Computed properties of Sc2Co3Cu4 (Fmmm)

The starting structure is a guess, made by putting other elements into another crystal's structure, and relaxing or resizing it with learned potentials.

We optimised the atoms and lattice with plane-wave r2SCAN in VASP, keeping the symmetry. We then ran BEEF-vdW (VASP) on the result. For comparison we relaxed it with PBEsol (Quantum ESPRESSO) and the machine-learned potential MACE-MPA-0.

Computing times, on virtual CPUs of a shared Intel Xeon server
Method | k-points | One run
r2SCAN (VASP) | 8×8×8 | not given
r2SCAN (GPAW) | 8×8×8 | 53 min on 8 CPUs
PBEsol (Quantum ESPRESSO) | 8×8×8 | not given
BEEF-vdW (VASP) | 8×8×8 | not given
MACE-MPA-0 | n/a | under 1 s on 1 CPU
PBEsol+DMFT (w2dynamics) | 8×8×8 | not given
One run is the wall time to compute the 9-atom cell from scratch, at fixed geometry with those k-points, plus any analysis of its bands, orbitals and charges, which differs between methods. DMFT's k-points and times are for primitive cells, which can have fewer atoms, and one run covers its bands and all the iterations of its loop.

r2SCAN tends to overstate a metal's moments. BEEF-vdW is a GGA with nonlocal correlation for dispersion forces, fitted with surface chemistry in mind. The density of states is a broadened average over interpolated bands, and can be 20% or more from the value at the Fermi level itself. Bulk Sc2Co3Cu4 was computed with parallel spins. At its relaxed geometry under PBEsol, one antiparallel start ends about 85 meV per magnetic atom higher, and no other order was tried. That test may not hold for r2SCAN, which finds much larger moments.

The crystal is orthorhombic (Fmmm). Its primitive cell in POSCAR format:
Sc2Co3Cu4
1.0
0 4.1191 6.2537
2.3241 0 6.2537
2.3241 4.1191 0
Sc Co Cu
2 3 4
Direct
0.3741 0.3741 0.6259
0.6259 0.6259 0.3741
0 0 0
0 0 0.5
0.5 0.5 0
0.3368 0.0092 0.9908
0.6632 0.9908 0.0092
0.0092 0.3368 0.6632
0.9908 0.6632 0.3368

At 0 K, MACE-MPA-0 finds it unstable against strain.

Property | r2SCAN | PBEsol | MACE-MPA-0 | BEEF-vdW
Formation energy (eV/atom) | −0.235 | −0.236 | −0.218 | n/a
Spin moment per atom (μB) | 0.37 | 0.34 | n/a | 0.33
Volume per atom (Å³) | 13.30 | 12.82 | 13.52 | n/a
Density of states within 0.4 eV of E_F (states/eV per atom) | 0.54 | 0.71 | n/a | 0.68

It has no band gap in r2SCAN. Dynamical mean-field theory (PBEsol+DMFT in w2dynamics; U = 7.3 eV and J = 0.88 eV on Co d) describes the paramagnet at 600 K. Such results depend on U and J. The paramagnet is a Fermi liquid. It has a mass enhancement of 2.0 and no large unscreened d moment.